Relaxed surfaces of Pt3Ge2 (Cmcm)

Miller indices refer to the conventional cell with roughly a = 3.5 Å, b = 12.2 Å, c = 7.6 Å. A slab's termination, or an adsorbate's site, needn't be the most stable one. Unless it was free, the lattice is the bulk crystal's, which may come from another functional.

A (100) slab (20 Ge and 30 Pt atoms), relaxed in RPBE with the first 28 atoms held:
50
Lattice="7.6999 0 0 0 12.403 0 0 0 23.1009" pbc="T T F"
Pt 5.775 5.841 5.955
Pt 1.925 6.562 5.955
Ge 5.775 3.34 6.066
Pt 0.477 4.247 6.089
Pt 3.373 4.247 6.089
Pt 4.327 8.156 6.089
Pt 7.223 8.156 6.089
Ge 1.925 9.063 6.066
Ge 1.925 2.888 7.592
Ge 0 6.202 7.605
Ge 3.85 6.202 7.605
Ge 5.775 9.515 7.592
Pt 4.349 1.936 7.659
Pt 7.201 1.936 7.659
Pt 0.499 10.467 7.659
Pt 3.351 10.467 7.659
Pt 1.925 0.418 7.817
Pt 5.775 11.985 7.817
Ge 0 0 9.412
Ge 3.85 0 9.412
Ge 5.775 3.182 9.412
Pt 0.454 4.215 9.412
Pt 3.396 4.215 9.412
Pt 5.775 5.781 9.412
Pt 1.925 6.622 9.412
Pt 4.304 8.189 9.412
Pt 7.246 8.189 9.412
Ge 1.925 9.221 9.412
Ge 0 6.202 11.131
Ge 3.85 6.202 11.131
Pt 1.925 0.426 11.244
Pt 4.292 1.968 11.22
Pt 7.258 1.968 11.22
Ge 1.925 3.013 11.248
Ge 5.775 9.39 11.248
Pt 0.442 10.436 11.22
Pt 3.408 10.436 11.22
Pt 5.775 11.977 11.244
Pt 0.373 4.274 12.823
Pt 3.477 4.274 12.823
Pt 4.223 8.129 12.823
Pt 7.327 8.129 12.823
Ge 0 0 12.927
Ge 3.85 0 12.927
Ge 5.775 3.286 12.865
Ge 1.925 9.117 12.865
Pt 5.775 5.885 13.073
Pt 1.925 6.518 13.073
Ge 0 6.202 14.664
Ge 3.85 6.202 14.664

A (100) slab (20 Ge and 30 Pt atoms), relaxed in RPBE with the first 22 atoms held:
50
Lattice="7.6999 0 0 0 12.403 0 0 0 23.1009" pbc="T T F"
Ge 0 6.202 5.929
Ge 3.85 6.202 5.929
Pt 5.775 5.873 7.51
Pt 1.925 6.53 7.51
Ge 0 0 7.72
Ge 3.85 0 7.72
Ge 5.775 3.274 7.72
Ge 1.925 9.129 7.72
Pt 0.386 4.259 7.776
Pt 3.464 4.259 7.776
Pt 4.236 8.144 7.776
Pt 7.314 8.144 7.776
Pt 1.925 0.42 9.412
Pt 4.304 1.987 9.412
Pt 7.246 1.987 9.412
Ge 1.925 3.019 9.412
Ge 0 6.202 9.412
Ge 3.85 6.202 9.412
Ge 5.775 9.384 9.412
Pt 0.454 10.416 9.412
Pt 3.396 10.416 9.412
Pt 5.775 11.983 9.412
Pt 5.775 5.775 11.144
Pt 1.925 6.628 11.144
Ge 5.775 3.186 11.208
Pt 0.48 4.219 11.203
Pt 3.37 4.219 11.203
Pt 4.33 8.185 11.203
Pt 7.22 8.185 11.203
Ge 1.925 9.217 11.208
Ge 0 0 11.256
Ge 3.85 0 11.256
Pt 1.925 0.411 12.832
Pt 5.775 11.992 12.832
Pt 4.347 1.949 12.959
Pt 7.203 1.949 12.959
Ge 1.925 2.886 13.035
Ge 0 6.202 12.993
Ge 3.85 6.202 12.993
Ge 5.775 9.517 13.035
Pt 0.497 10.454 12.959
Pt 3.353 10.454 12.959
Pt 0.475 4.255 14.523
Pt 3.375 4.255 14.523
Pt 4.325 8.148 14.523
Pt 7.225 8.148 14.523
Ge 5.775 3.343 14.561
Pt 5.775 5.842 14.644
Pt 1.925 6.561 14.644
Ge 1.925 9.06 14.561

A (100) slab with O added as an adsorbate (20 Ge, 1 O and 30 Pt atoms), relaxed in RPBE with the first 28 atoms held:
51
Lattice="7.6999 0 0 0 12.403 0 0 0 23.1009" pbc="T T F"
Pt 5.775 5.841 5.955
Pt 1.925 6.562 5.955
Ge 5.775 3.34 6.066
Pt 0.477 4.247 6.089
Pt 3.373 4.247 6.089
Pt 4.327 8.156 6.089
Pt 7.223 8.156 6.089
Ge 1.925 9.063 6.066
Ge 1.925 2.888 7.592
Ge 0 6.202 7.605
Ge 3.85 6.202 7.605
Ge 5.775 9.515 7.592
Pt 4.349 1.936 7.659
Pt 7.201 1.936 7.659
Pt 0.499 10.467 7.659
Pt 3.351 10.467 7.659
Pt 1.925 0.418 7.817
Pt 5.775 11.985 7.817
Ge 0 0 9.412
Ge 3.85 0 9.412
Ge 5.775 3.182 9.412
Pt 0.454 4.215 9.412
Pt 3.396 4.215 9.412
Pt 5.775 5.781 9.412
Pt 1.925 6.622 9.412
Pt 4.304 8.189 9.412
Pt 7.246 8.189 9.412
Ge 1.925 9.221 9.412
Pt 1.897 0.418 11.143
Ge 3.875 6.213 11.118
Ge 7.68 6.193 11.122
Pt 4.265 1.961 11.215
Pt 7.236 1.988 11.178
Ge 1.901 2.983 11.203
Pt 0.357 10.438 11.228
Pt 3.329 10.427 11.152
Ge 5.706 9.434 11.256
Pt 5.716 12.014 11.351
Pt 3.413 4.297 12.726
Ge 1.903 9.09 12.737
Pt 0.374 4.291 12.798
Pt 4.244 8.101 12.842
Pt 7.237 8.095 12.808
Ge 0.093 0.026 12.895
Ge 5.766 3.228 12.935
Pt 1.896 6.587 13.019
Pt 5.74 5.812 13.153
Ge 4.502 0.625 13.488
O 5.508 1.994 14.276
Ge 3.767 6.107 14.653
Ge 0.011 6.169 14.652

A (100) slab with O added as an adsorbate (20 Ge, 1 O and 30 Pt atoms), relaxed in RPBE with the first 28 atoms held:
51
Lattice="7.6999 0 0 0 12.403 0 0 0 23.1009" pbc="T T F"
Pt 5.775 5.841 5.955
Pt 1.925 6.562 5.955
Ge 5.775 3.34 6.066
Pt 0.477 4.247 6.089
Pt 3.373 4.247 6.089
Pt 4.327 8.156 6.089
Pt 7.223 8.156 6.089
Ge 1.925 9.063 6.066
Ge 1.925 2.888 7.592
Ge 0 6.202 7.605
Ge 3.85 6.202 7.605
Ge 5.775 9.515 7.592
Pt 4.349 1.936 7.659
Pt 7.201 1.936 7.659
Pt 0.499 10.467 7.659
Pt 3.351 10.467 7.659
Pt 1.925 0.418 7.817
Pt 5.775 11.985 7.817
Ge 0 0 9.412
Ge 3.85 0 9.412
Ge 5.775 3.182 9.412
Pt 0.454 4.215 9.412
Pt 3.396 4.215 9.412
Pt 5.775 5.781 9.412
Pt 1.925 6.622 9.412
Pt 4.304 8.189 9.412
Pt 7.246 8.189 9.412
Ge 1.925 9.221 9.412
Pt 1.925 0.379 11.127
Ge 3.887 6.172 11.121
Ge 7.663 6.172 11.121
Pt 4.272 1.961 11.152
Pt 7.277 1.961 11.152
Ge 1.925 2.973 11.204
Pt 0.448 10.429 11.195
Pt 3.402 10.429 11.195
Ge 5.775 9.43 11.276
Pt 5.775 11.985 11.365
Ge 1.925 9.071 12.721
Pt 0.376 4.24 12.786
Pt 3.474 4.24 12.786
Pt 4.285 8.066 12.822
Pt 7.265 8.066 12.822
Ge 5.775 3.162 12.913
Pt 1.925 6.551 12.913
Pt 5.775 5.794 13.229
Ge 4.227 0.483 13.264
Ge 7.322 0.483 13.264
O 5.775 1.649 14.072
Ge 0.102 6.096 14.643
Ge 3.748 6.096 14.643

A (100) slab with O added as an adsorbate (20 Ge, 1 O and 30 Pt atoms), relaxed in RPBE with the first 28 atoms held:
51
Lattice="7.6999 0 0 0 12.403 0 0 0 23.1009" pbc="T T F"
Pt 5.775 5.841 5.955
Pt 1.925 6.562 5.955
Ge 5.775 3.34 6.066
Pt 0.477 4.247 6.089
Pt 3.373 4.247 6.089
Pt 4.327 8.156 6.089
Pt 7.223 8.156 6.089
Ge 1.925 9.063 6.066
Ge 1.925 2.888 7.592
Ge 0 6.202 7.605
Ge 3.85 6.202 7.605
Ge 5.775 9.515 7.592
Pt 4.349 1.936 7.659
Pt 7.201 1.936 7.659
Pt 0.499 10.467 7.659
Pt 3.351 10.467 7.659
Pt 1.925 0.418 7.817
Pt 5.775 11.985 7.817
Ge 0 0 9.412
Ge 3.85 0 9.412
Ge 5.775 3.182 9.412
Pt 0.454 4.215 9.412
Pt 3.396 4.215 9.412
Pt 5.775 5.781 9.412
Pt 1.925 6.622 9.412
Pt 4.304 8.189 9.412
Pt 7.246 8.189 9.412
Ge 1.925 9.221 9.412
Ge 0 6.202 11.128
Ge 3.85 6.202 11.131
Pt 4.307 1.977 11.22
Pt 7.267 1.985 11.217
Ge 1.928 3.016 11.247
Ge 5.771 9.388 11.247
Pt 0.433 10.418 11.218
Pt 3.392 10.426 11.22
Pt 1.911 0.427 11.251
Pt 5.789 11.976 11.25
Ge 5.78 3.306 12.834
Pt 0.383 4.29 12.834
Pt 3.465 4.287 12.825
Pt 4.234 8.117 12.824
Pt 7.316 8.113 12.834
Ge 1.919 9.099 12.835
Ge 0 0 12.927
Ge 3.85 0 12.883
Pt 5.771 5.875 13.083
Pt 1.928 6.529 13.083
O 3.855 12.4 14.557
Ge 0 6.201 14.68
Ge 3.849 6.202 14.682

A (100) slab (20 Ge and 30 Pt atoms), relaxed in RPBE with the first 28 atoms held:
50
Lattice="7.6999 0 0 0 12.403 0 0 0 23.1009" pbc="T T F"
Pt 5.775 5.841 5.955
Pt 1.925 6.562 5.955
Ge 5.775 3.34 6.066
Pt 0.477 4.247 6.089
Pt 3.373 4.247 6.089
Pt 4.327 8.156 6.089
Pt 7.223 8.156 6.089
Ge 1.925 9.063 6.066
Ge 1.925 2.888 7.592
Ge 0 6.202 7.605
Ge 3.85 6.202 7.605
Ge 5.775 9.515 7.592
Pt 4.349 1.936 7.659
Pt 7.201 1.936 7.659
Pt 0.499 10.467 7.659
Pt 3.351 10.467 7.659
Pt 1.925 0.418 7.817
Pt 5.775 11.985 7.817
Ge 0 0 9.412
Ge 3.85 0 9.412
Ge 5.775 3.182 9.412
Pt 0.454 4.215 9.412
Pt 3.396 4.215 9.412
Pt 5.775 5.781 9.412
Pt 1.925 6.622 9.412
Pt 4.304 8.189 9.412
Pt 7.246 8.189 9.412
Ge 1.925 9.221 9.412
Pt 4.266 1.973 11.14
Ge 3.892 6.179 11.134
Ge 7.669 6.176 11.13
Pt 1.896 0.423 11.18
Pt 7.233 1.996 11.188
Ge 1.905 3.001 11.229
Pt 0.382 10.427 11.242
Pt 3.335 10.435 11.163
Pt 5.741 11.998 11.225
Ge 5.721 9.426 11.251
Pt 3.492 4.236 12.76
Pt 0.364 4.269 12.806
Pt 4.26 8.102 12.827
Pt 7.269 8.095 12.802
Ge 1.926 9.089 12.764
Ge 0.098 0.007 12.911
Pt 1.928 6.555 12.93
Ge 5.809 3.169 13.107
Pt 5.762 5.836 13.184
Ge 4.854 0.753 13.319
Ge 3.755 6.074 14.638
Ge 0.068 6.163 14.636

A (100) slab with CO added as an adsorbate (1 C, 20 Ge, 1 O and 30 Pt atoms), relaxed in RPBE with the first 22 atoms held:
52
Lattice="7.6999 0 0 0 12.403 0 0 0 23.1009" pbc="T T F"
Ge 0 6.202 5.929
Ge 3.85 6.202 5.929
Pt 5.775 5.873 7.51
Pt 1.925 6.53 7.51
Ge 0 0 7.72
Ge 3.85 0 7.72
Ge 5.775 3.274 7.72
Ge 1.925 9.129 7.72
Pt 0.386 4.259 7.776
Pt 3.464 4.259 7.776
Pt 4.236 8.144 7.776
Pt 7.314 8.144 7.776
Pt 1.925 0.42 9.412
Pt 4.304 1.987 9.412
Pt 7.246 1.987 9.412
Ge 1.925 3.019 9.412
Ge 0 6.202 9.412
Ge 3.85 6.202 9.412
Ge 5.775 9.384 9.412
Pt 0.454 10.416 9.412
Pt 3.396 10.416 9.412
Pt 5.775 11.983 9.412
Pt 5.775 5.778 11.106
Ge 5.775 3.176 11.204
Pt 0.472 4.209 11.24
Pt 3.378 4.209 11.24
Pt 1.925 6.606 11.212
Pt 4.326 8.18 11.194
Pt 7.224 8.18 11.194
Ge 1.925 9.201 11.211
Ge 3.861 12.38 11.257
Ge 7.689 12.38 11.257
Pt 1.925 0.354 12.817
Pt 5.775 11.976 12.839
Pt 4.344 1.94 12.956
Pt 7.206 1.94 12.956
Ge 1.925 2.814 12.965
Ge 3.93 6.199 12.961
Ge 7.62 6.199 12.961
Pt 0.491 10.415 12.962
Pt 3.359 10.415 12.962
Ge 5.775 9.496 13.068
Pt 0.474 4.17 14.546
Pt 3.376 4.17 14.546
Pt 4.314 8.107 14.531
Pt 7.236 8.107 14.531
Ge 5.775 3.25 14.631
Pt 5.775 5.779 14.645
Pt 1.925 6.538 14.589
Ge 1.925 9.072 14.608
C 1.925 4.833 15.943
O 1.925 4.811 17.133

A (100) slab with CO added as an adsorbate (1 C, 20 Ge, 1 O and 30 Pt atoms), relaxed in RPBE with the first 22 atoms held:
52
Lattice="7.6999 0 0 0 12.403 0 0 0 23.1009" pbc="T T F"
Ge 0 6.202 5.929
Ge 3.85 6.202 5.929
Pt 5.775 5.873 7.51
Pt 1.925 6.53 7.51
Ge 0 0 7.72
Ge 3.85 0 7.72
Ge 5.775 3.274 7.72
Ge 1.925 9.129 7.72
Pt 0.386 4.259 7.776
Pt 3.464 4.259 7.776
Pt 4.236 8.144 7.776
Pt 7.314 8.144 7.776
Pt 1.925 0.42 9.412
Pt 4.304 1.987 9.412
Pt 7.246 1.987 9.412
Ge 1.925 3.019 9.412
Ge 0 6.202 9.412
Ge 3.85 6.202 9.412
Ge 5.775 9.384 9.412
Pt 0.454 10.416 9.412
Pt 3.396 10.416 9.412
Pt 5.775 11.983 9.412
Pt 5.766 5.779 11.131
Pt 1.934 6.632 11.126
Ge 5.784 3.198 11.185
Pt 0.471 4.227 11.185
Pt 4.33 8.181 11.211
Pt 7.231 8.189 11.195
Ge 1.933 9.219 11.211
Ge 3.853 12.397 11.249
Ge 0.002 0.003 11.251
Pt 3.354 4.21 11.261
Pt 1.937 0.416 12.824
Pt 5.769 12.008 12.828
Pt 7.223 1.946 12.937
Pt 4.353 1.998 12.918
Pt 0.494 10.459 12.946
Ge 1.94 2.893 13.038
Ge 3.875 6.119 13.014
Ge 7.644 6.212 12.973
Ge 5.773 9.533 13.027
Pt 3.352 10.458 12.96
Ge 5.82 3.329 14.532
Pt 0.468 4.255 14.488
Pt 1.921 6.566 14.53
Pt 4.321 8.136 14.483
Pt 7.216 8.155 14.506
Ge 1.917 9.061 14.553
Pt 5.777 5.834 14.669
Pt 3.389 4.194 14.857
C 3.01 3.542 16.593
O 2.779 3.191 17.671
